Relaxed structures from a DFT study of the etch step (*Si)GeHF2 + H2O(g) → *SiH + GeHF2(OH)(g) (H2O breaking the last Ge-Si back bond) on Si(111), with one H on each top Si atom

They can include metastable forms and reference structures, such as a clean host or a free molecule. Learned potentials proposed many of the starting structures, and made any amorphous part.

A slab (2 F, 1 Ge, 18 H and 54 Si atoms), relaxed in r2SCAN+rVV10 with the first 27 atoms held:
75
Lattice="11.531 0 0 -5.7655 9.9861 0 0 0 25" pbc="T T F"
H 1.922 1.11 6
H 5.765 1.11 6
H 9.609 1.11 6
H 0 4.438 6
H 3.844 4.438 6
H 7.687 4.438 6
H -1.922 7.767 6
H 1.922 7.767 6
H 5.766 7.767 6
Si 1.922 1.11 7.496
Si 5.765 1.11 7.496
Si 9.609 1.11 7.496
Si 0 4.438 7.496
Si 3.844 4.438 7.496
Si 7.687 4.438 7.496
Si -1.922 7.767 7.496
Si 1.922 7.767 7.496
Si 5.766 7.767 7.496
Si 0 0 8.28
Si 3.844 0 8.28
Si 7.687 0 8.28
Si -1.922 3.329 8.28
Si 1.922 3.329 8.28
Si 5.766 3.329 8.28
Si -3.844 6.657 8.28
Si 0 6.657 8.28
Si 3.844 6.657 8.28
Si 0.001 0.001 10.63
Si 7.687 0.001 10.63
Si -1.921 3.326 10.631
Si 1.922 3.325 10.631
Si 5.767 3.325 10.631
Si -3.84 6.659 10.626
Si -0.004 6.658 10.626
Si 3.844 6.659 10.629
Si -1.922 9.985 10.629
Si 0.001 2.219 11.424
Si 3.845 2.215 11.421
Si 7.689 2.218 11.424
Si -1.922 5.545 11.416
Si 1.919 5.548 11.407
Si 5.77 5.548 11.407
Si -3.843 8.876 11.415
Si 0.001 8.875 11.414
Si 3.845 8.878 11.416
Si 0.003 2.217 13.778
Si 3.846 2.201 13.777
Si 7.687 2.217 13.777
Si -1.921 5.547 13.765
Si 1.902 5.558 13.756
Si 5.788 5.558 13.757
Si -3.838 8.88 13.765
Si -0.003 8.879 13.764
Si 3.845 8.88 13.767
Si 5.773 1.103 14.55
Si 9.611 1.11 14.539
Si -0.004 4.435 14.542
Si 3.845 4.449 14.457
Si 7.695 4.435 14.541
Si -1.92 7.764 14.53
Si 1.921 7.773 14.527
Si 5.769 7.773 14.527
Si 1.919 1.105 14.551
H 1.922 1.082 16.042
H 5.773 1.076 16.04
H 9.611 1.102 16.033
H 7.69 4.45 16.034
H -0.003 4.454 16.034
H -1.919 7.765 16.025
H 1.923 7.759 16.023
H 5.767 7.761 16.022
Ge 3.834 4.408 16.833
F 5.171 3.42 17.347
F 2.452 3.472 17.326
H 3.85 5.628 17.754

A slab (2 F, 1 Ge, 18 H and 54 Si atoms), relaxed in r2SCAN+rVV10 with the first 27 atoms held:
75
Lattice="11.531 0 0 -5.7655 9.9861 0 0 0 25" pbc="T T F"
H 1.922 1.11 6
H 5.765 1.11 6
H 9.609 1.11 6
H 0 4.438 6
H 3.844 4.438 6
H 7.687 4.438 6
H -1.922 7.767 6
H 1.922 7.767 6
H 5.766 7.767 6
Si 1.922 1.11 7.496
Si 5.765 1.11 7.496
Si 9.609 1.11 7.496
Si 0 4.438 7.496
Si 3.844 4.438 7.496
Si 7.687 4.438 7.496
Si -1.922 7.767 7.496
Si 1.922 7.767 7.496
Si 5.766 7.767 7.496
Si 0 0 8.28
Si 3.844 0 8.28
Si 7.687 0 8.28
Si -1.922 3.329 8.28
Si 1.922 3.329 8.28
Si 5.766 3.329 8.28
Si -3.844 6.657 8.28
Si 0 6.657 8.28
Si 3.844 6.657 8.28
Si -0.001 0 10.631
Si -1.92 3.328 10.63
Si 1.919 3.329 10.631
Si 5.768 3.327 10.629
Si -3.84 6.659 10.626
Si -0.001 6.658 10.629
Si 3.842 6.659 10.631
Si -1.922 9.982 10.626
Si 1.924 9.984 10.63
Si 0.001 2.218 11.424
Si 3.844 2.214 11.406
Si 7.69 2.217 11.416
Si -1.921 5.547 11.415
Si 1.92 5.549 11.42
Si 5.769 5.55 11.406
Si -3.844 8.877 11.416
Si 0.001 8.876 11.416
Si 3.845 8.876 11.424
Si 0.001 2.22 13.777
Si 3.843 2.195 13.755
Si 7.693 2.215 13.767
Si -1.916 5.549 13.766
Si 1.907 5.556 13.776
Si 5.785 5.559 13.755
Si -3.843 8.875 13.766
Si 0.002 8.87 13.766
Si 3.844 8.874 13.778
Si 1.919 1.105 14.541
Si 5.772 1.104 14.527
Si 9.613 1.107 14.539
Si 3.854 4.432 14.457
Si 7.695 4.434 14.526
Si -1.922 7.766 14.531
Si 5.768 7.77 14.541
Si -0.004 4.435 14.55
Si 1.923 7.772 14.55
H 1.936 1.099 16.034
H 5.762 1.112 16.023
H 9.606 1.111 16.033
H -0.021 4.447 16.041
H 7.683 4.439 16.023
H -1.921 7.766 16.026
H 1.902 7.78 16.041
H 5.782 7.758 16.034
Ge 3.835 4.443 16.831
F 2.327 3.744 17.348
F 3.692 6.099 17.347
H 4.904 3.825 17.733

A slab (2 F, 1 Ge, 18 H and 54 Si atoms), relaxed in r2SCAN+rVV10 with the first 27 atoms held:
75
Lattice="11.531 0 0 -5.7655 9.9861 0 0 0 25" pbc="T T F"
H 1.922 1.11 6
H 5.765 1.11 6
H 9.609 1.11 6
H 0 4.438 6
H 3.844 4.438 6
H 7.687 4.438 6
H -1.922 7.767 6
H 1.922 7.767 6
H 5.766 7.767 6
Si 1.922 1.11 7.496
Si 5.765 1.11 7.496
Si 9.609 1.11 7.496
Si 0 4.438 7.496
Si 3.844 4.438 7.496
Si 7.687 4.438 7.496
Si -1.922 7.767 7.496
Si 1.922 7.767 7.496
Si 5.766 7.767 7.496
Si 0 0 8.28
Si 3.844 0 8.28
Si 7.687 0 8.28
Si -1.922 3.329 8.28
Si 1.922 3.329 8.28
Si 5.766 3.329 8.28
Si -3.844 6.657 8.28
Si 0 6.657 8.28
Si 3.844 6.657 8.28
Si 0.001 0.001 10.63
Si 7.687 -0.001 10.629
Si -1.921 3.328 10.629
Si 1.923 3.327 10.632
Si 5.766 3.326 10.63
Si -3.84 6.662 10.627
Si -0.002 6.657 10.628
Si 3.841 6.658 10.63
Si -1.921 9.985 10.63
Si 0.001 2.219 11.418
Si 3.845 2.216 11.422
Si 7.689 2.218 11.416
Si -1.923 5.547 11.416
Si 1.919 5.547 11.417
Si 5.769 5.55 11.401
Si -3.843 8.879 11.42
Si 0.002 8.874 11.417
Si 3.844 8.877 11.416
Si 5.783 5.558 13.748
Si 0.001 2.22 13.769
Si 3.85 2.2 13.778
Si 7.688 2.213 13.767
Si -1.921 5.548 13.766
Si 1.903 5.553 13.771
Si -3.838 8.882 13.773
Si 0 8.874 13.768
Si 3.842 8.878 13.767
Si 1.918 1.113 14.547
Si 5.777 1.101 14.546
Si 9.613 1.109 14.533
Si -0.01 4.432 14.546
Si 3.85 4.444 14.467
Si 7.69 4.433 14.527
Si -1.92 7.765 14.535
Si 1.924 7.769 14.537
Si 5.767 7.772 14.526
H 1.918 1.115 16.041
H 5.789 1.089 16.037
H 9.611 1.107 16.028
H -0.028 4.434 16.036
H 7.67 4.439 16.023
H -1.918 7.763 16.03
H 1.93 7.763 16.032
H 5.762 7.756 16.022
Ge 3.868 4.46 16.851
F 4.202 2.846 17.407
F 2.243 4.719 17.413
H 4.747 5.378 17.701

A slab (2 F, 1 Ge, 18 H and 54 Si atoms), relaxed in r2SCAN+rVV10 with the first 27 atoms held:
75
Lattice="11.531 0 0 -5.7655 9.9861 0 0 0 27.5" pbc="T T F"
H 1.922 1.11 6
H 5.765 1.11 6
H 9.609 1.11 6
H 0 4.438 6
H 3.844 4.438 6
H 7.687 4.438 6
H -1.922 7.767 6
H 1.922 7.767 6
H 5.766 7.767 6
Si 1.922 1.11 7.496
Si 5.765 1.11 7.496
Si 9.609 1.11 7.496
Si 0 4.438 7.496
Si 3.844 4.438 7.496
Si 7.687 4.438 7.496
Si -1.922 7.767 7.496
Si 1.922 7.767 7.496
Si 5.766 7.767 7.496
Si 0 0 8.28
Si 3.844 0 8.28
Si 7.687 0 8.28
Si -1.922 3.329 8.28
Si 1.922 3.329 8.28
Si 5.766 3.329 8.28
Si -3.844 6.657 8.28
Si 0 6.657 8.28
Si 3.844 6.657 8.28
Si 0.001 0.002 10.63
Si 7.687 0.001 10.63
Si -1.921 3.327 10.631
Si 1.921 3.326 10.631
Si 5.766 3.325 10.631
Si -3.84 6.659 10.626
Si -0.004 6.659 10.626
Si 3.844 6.659 10.629
Si -1.922 9.985 10.629
Si 0.001 2.219 11.424
Si 3.844 2.216 11.421
Si 7.688 2.219 11.424
Si -1.921 5.546 11.416
Si 1.918 5.549 11.406
Si 5.77 5.548 11.406
Si -3.844 8.876 11.415
Si 0.001 8.876 11.415
Si 3.844 8.878 11.416
Si 0.003 2.218 13.778
Si 3.845 2.201 13.777
Si 7.687 2.217 13.777
Si -1.921 5.547 13.766
Si 1.902 5.558 13.755
Si 5.787 5.558 13.755
Si -3.838 8.88 13.765
Si -0.004 8.88 13.765
Si 3.845 8.881 13.768
Si 9.611 1.111 14.539
Si -0.004 4.436 14.542
Si 3.845 4.449 14.456
Si 7.694 4.435 14.541
Si -1.921 7.765 14.531
Si 1.921 7.773 14.527
Si 5.769 7.773 14.527
Si 1.919 1.105 14.551
Si 5.772 1.104 14.55
H 1.921 1.081 16.042
H 5.771 1.08 16.041
H 9.611 1.103 16.034
H -0.001 4.454 16.035
H 7.69 4.452 16.034
H -1.92 7.766 16.025
H 1.923 7.76 16.023
H 5.767 7.759 16.023
Ge 3.841 4.418 16.831
F 5.189 3.443 17.344
F 2.468 3.474 17.335
H 3.852 5.644 17.743

A slab (2 F, 1 Ge, 20 H, 1 O and 54 Si atoms), relaxed in r2SCAN+rVV10 with the first 27 atoms held:
78
Lattice="11.531 0 0 -5.7655 9.9861 0 0 0 27.5" pbc="T T F"
H 1.922 1.11 6
H 5.765 1.11 6
H 9.609 1.11 6
H 0 4.438 6
H 3.844 4.438 6
H 7.687 4.438 6
H -1.922 7.767 6
H 1.922 7.767 6
H 5.766 7.767 6
Si 1.922 1.11 7.496
Si 5.765 1.11 7.496
Si 9.609 1.11 7.496
Si 0 4.438 7.496
Si 3.844 4.438 7.496
Si 7.687 4.438 7.496
Si -1.922 7.767 7.496
Si 1.922 7.767 7.496
Si 5.766 7.767 7.496
Si 0 0 8.28
Si 3.844 0 8.28
Si 7.687 0 8.28
Si -1.922 3.329 8.28
Si 1.922 3.329 8.28
Si 5.766 3.329 8.28
Si -3.844 6.657 8.28
Si 0 6.657 8.28
Si 3.844 6.657 8.28
Si 7.687 0 10.617
Si -1.92 3.334 10.63
Si 1.92 3.33 10.63
Si 5.767 3.333 10.63
Si -3.84 6.66 10.636
Si -0.004 6.656 10.63
Si 3.847 6.655 10.632
Si -5.76 9.984 10.631
Si -1.927 9.979 10.629
Si 0 2.218 11.415
Si 3.844 2.215 11.401
Si 7.69 2.216 11.398
Si -1.922 5.549 11.437
Si 1.921 5.55 11.419
Si 5.771 5.551 11.432
Si -3.844 8.874 11.443
Si 0.003 8.878 11.401
Si 3.842 8.879 11.398
Si 3.845 2.195 13.75
Si 7.692 2.217 13.739
Si -0.001 8.872 13.743
Si 3.841 8.877 13.738
Si -0.002 2.219 13.765
Si -1.922 5.554 13.798
Si 1.905 5.562 13.775
Si 5.791 5.563 13.795
Si -3.843 8.867 13.808
Si 1.918 1.111 14.536
Si 5.779 1.103 14.511
Si 9.606 1.103 14.515
Si -0.001 4.431 14.544
Si 3.846 4.431 14.458
Si 7.698 4.414 14.546
Si 1.924 7.785 14.529
Si -1.903 7.776 14.558
Si 5.742 7.785 14.555
H 1.93 1.147 16.032
H 5.776 1.114 16.008
H 9.595 1.099 16.01
H 7.695 4.302 16.032
H 0.015 4.419 16.039
H -1.795 7.83 16.041
H 1.923 7.805 16.021
H 5.63 7.839 16.037
Ge 3.83 4.397 16.843
O -3.896 6.779 17.115
H 6.84 6.272 17.331
F 5.27 5.208 17.447
F 2.579 5.452 17.427
H -3.194 6.36 17.62
H 3.737 3.139 17.708

A slab (2 F, 1 Ge, 20 H, 1 O and 54 Si atoms), relaxed in r2SCAN+rVV10 with the first 27 atoms held:
78
Lattice="11.531 0 0 -5.7655 9.9861 0 0 0 27.5" pbc="T T F"
H 1.922 1.11 6
H 5.765 1.11 6
H 9.609 1.11 6
H 0 4.438 6
H 3.844 4.438 6
H 7.687 4.438 6
H -1.922 7.767 6
H 1.922 7.767 6
H 5.766 7.767 6
Si 1.922 1.11 7.496
Si 5.765 1.11 7.496
Si 9.609 1.11 7.496
Si 0 4.438 7.496
Si 3.844 4.438 7.496
Si 7.687 4.438 7.496
Si -1.922 7.767 7.496
Si 1.922 7.767 7.496
Si 5.766 7.767 7.496
Si 0 0 8.28
Si 3.844 0 8.28
Si 7.687 0 8.28
Si -1.922 3.329 8.28
Si 1.922 3.329 8.28
Si 5.766 3.329 8.28
Si -3.844 6.657 8.28
Si 0 6.657 8.28
Si 3.844 6.657 8.28
Si 0 0.004 10.629
Si 3.846 0.003 10.628
Si -1.917 3.324 10.629
Si 1.921 3.326 10.633
Si 5.763 3.329 10.635
Si 0 6.661 10.625
Si 3.846 6.656 10.633
Si 7.683 6.654 10.624
Si 1.921 9.985 10.627
Si 0.003 2.219 11.435
Si 3.843 2.219 11.431
Si 7.688 2.217 11.411
Si -1.922 5.548 11.395
Si 1.919 5.547 11.411
Si 5.767 5.547 11.434
Si -3.842 8.874 11.395
Si 0 8.877 11.418
Si 3.844 8.877 11.412
Si -1.91 5.55 13.735
Si -3.835 8.884 13.735
Si 0.008 2.218 13.794
Si 3.841 2.211 13.791
Si 7.69 2.207 13.76
Si 1.91 5.551 13.762
Si 5.787 5.561 13.799
Si -0.001 8.88 13.771
Si 3.843 8.881 13.761
Si 5.772 1.11 14.547
Si 9.611 1.108 14.536
Si -0.009 4.443 14.541
Si 7.717 4.426 14.512
Si 3.849 4.452 14.508
Si -1.927 7.762 14.512
Si 1.925 7.769 14.528
Si 5.776 7.794 14.52
Si 1.923 1.091 14.555
H 1.926 0.99 16.039
H 5.787 1.102 16.039
H 9.593 1.098 16.031
H 7.783 4.406 16.006
H -0.067 4.498 16.029
H -1.946 7.75 16.009
H 1.932 7.763 16.024
H 5.785 7.848 16.014
F 2.087 3.343 16.933
Ge 3.53 4.345 16.868
H 6.614 6.064 17.171
F 4.664 3.245 17.62
O 5.843 5.64 17.558
H 6.144 4.768 17.843
H 3.217 5.461 17.851

A molecule (2 F, 1 Ge, 2 H and 1 O atoms), relaxed in r2SCAN+rVV10:
6
pbc="F F F"
Ge -0.071 0.415 0.024
H 0.579 1.748 -0.232
F -1.541 0.25 -0.847
F -0.565 0.25 1.659
O 0.991 -0.899 -0.388
H 0.606 -1.764 -0.217
